Relaxed structures from a DFT study of Ti substituting for Si at the (211) twin boundary in C11b WSi2

They can include metastable forms and reference structures, such as a clean host or a free molecule. Learned potentials proposed many of the starting structures, and made any amorphous part.

A slab (Si107TiW54), relaxed in r2SCAN with the first 27 atoms held:
162
Lattice="9.3358 3.9674 0 -2.8725 7.9348 0 0 0 38.05" pbc="T T F"
Si 0.029 4.459 16.328
Si 7.211 4.459 16.328
Si 2.183 8.426 16.328
W 5.057 3.091 16.752
W 0.03 7.058 16.752
W 7.212 7.058 16.752
Si 2.868 1.698 17.099
Si 5.023 5.665 17.099
Si 7.177 9.633 17.099
W 0.805 2.892 18.322
Si 3.208 4.113 18.301
Si 0.98 5.388 18.327
Si 8.161 5.387 18.327
W 2.959 6.859 18.322
Si -1.819 8.081 18.301
Si 5.363 8.081 18.301
Si 3.134 9.355 18.327
W 5.113 10.826 18.322
Si 2.838 1.694 19.545
Si 4.993 5.662 19.545
Si 7.147 9.629 19.545
W 5.024 3.082 19.888
W -0.003 7.05 19.888
W 7.179 7.05 19.888
Si 0.002 4.45 20.311
Si 7.183 4.449 20.311
Si 2.156 8.417 20.311
Si 1.235 6.332 6.495
Si 8.417 6.332 6.494
Si 3.39 10.3 6.495
W -0.725 4.819 7.057
W 6.457 4.819 7.057
W 1.43 8.786 7.057
Si 4.274 3.494 7.413
Si -0.753 7.462 7.413
Si 6.428 7.462 7.413
Si 2.178 2.005 7.846
Si 4.333 5.972 7.846
Si 6.487 9.94 7.846
W 0.004 0.66 8.361
W 2.159 4.627 8.361
W 4.313 8.595 8.361
Si 0.028 3.202 8.73
Si 7.209 3.202 8.73
Si 2.183 7.17 8.73
Si 0.005 5.776 9.274
Si 7.186 5.776 9.274
Si 2.159 9.743 9.274
W 5.041 4.364 9.784
W 0.014 8.332 9.784
W 7.196 8.332 9.784
Si 2.884 2.96 10.198
Si -2.143 6.927 10.198
Si 5.039 6.927 10.198
Si 0.731 1.537 10.645
Si 2.886 5.504 10.645
Si 5.04 9.472 10.645
W 0.737 4.106 11.154
W 7.919 4.106 11.154
W 2.892 8.074 11.154
Si 5.769 2.704 11.622
Si 0.742 6.671 11.621
Si 7.923 6.672 11.621
Si -1.421 5.253 12.089
Si 5.761 5.253 12.089
Si 0.734 9.22 12.089
W 3.608 3.849 12.567
W -1.418 7.816 12.567
W 5.763 7.816 12.567
Si 1.462 2.45 13.047
Si 3.616 6.418 13.047
Si 5.771 10.385 13.047
Si 1.448 4.995 13.471
Si 8.629 4.995 13.471
Si 3.602 8.962 13.471
W -0.699 3.582 13.981
W 6.483 3.582 13.981
W 1.456 7.549 13.981
Si 4.333 2.186 14.457
Si -0.694 6.153 14.457
Si 6.487 6.153 14.457
Si 4.301 4.723 14.889
Si -0.726 8.69 14.888
Si 6.455 8.69 14.889
W 2.158 3.325 15.371
W 4.313 7.293 15.372
W 6.467 11.26 15.371
Si 0.05 1.916 15.87
Si 2.204 5.884 15.871
Si 4.358 9.851 15.87
Si 0.024 1.91 20.769
Si 2.178 5.877 20.77
Si 4.331 9.844 20.77
W 2.131 3.317 21.28
W 4.284 7.285 21.281
W 6.439 11.252 21.279
Si 6.425 8.681 21.75
Si 4.271 4.713 21.751
Si -0.755 8.68 21.753
Si 4.303 2.177 22.185
Si -0.724 6.144 22.184
Si 6.457 6.143 22.184
W -0.73 3.573 22.658
W 6.45 3.572 22.657
W 1.423 7.539 22.657
Si 1.417 4.989 23.166
Si 8.599 4.988 23.165
Si 3.569 8.957 23.171
Si 1.433 2.444 23.588
Si 3.587 6.411 23.591
Si 5.742 10.379 23.589
W 3.581 3.844 24.088
W -1.447 7.809 24.087
W 5.734 7.809 24.084
Si -1.454 5.242 24.559
Si 5.733 5.239 24.561
Si 0.705 9.208 24.561
Si 5.733 2.701 25.03
Si 0.707 6.666 25.027
Si 7.886 6.664 25.019
W 0.701 4.104 25.485
W 7.886 4.099 25.477
W 2.858 8.068 25.484
Si 0.708 1.543 25.958
Si 2.86 5.508 25.97
Si 5.019 9.472 25.958
Si 2.866 2.96 26.439
Si 5.013 6.921 26.429
Si -2.147 6.922 26.463
W 5.017 4.361 26.902
W 0.005 8.347 26.87
W 7.162 8.311 26.886
Si -0.023 5.725 27.406
Si 7.168 5.752 27.401
Si 2.142 9.733 27.41
Si -0.021 3.213 27.86
Si 7.165 3.209 27.854
Si 2.105 7.179 27.89
W -0.034 0.664 28.263
W 2.154 4.604 28.284
W 4.292 8.584 28.272
Si 2.134 2.049 28.8
Si 4.291 6.031 28.782
Si 6.442 9.972 28.767
Si 4.317 3.473 29.33
Si 6.445 7.408 29.311
Ti -0.677 7.406 29.358
W -0.755 4.841 29.741
W 6.459 4.878 29.685
W 1.457 8.886 29.748
Si -0.725 2.261 30.207
Si 3.609 10.207 30.217
Si 1.455 6.211 30.288
Si 8.588 3.754 30.64
Si 1.401 3.741 30.666
Si 3.558 7.716 30.655
W 3.57 5.086 31.008
W 5.736 9.025 31.006
W 1.404 1.148 31.053
Si 5.541 6.575 31.543
Si 3.398 2.657 31.597
Si -1.713 6.602 31.665
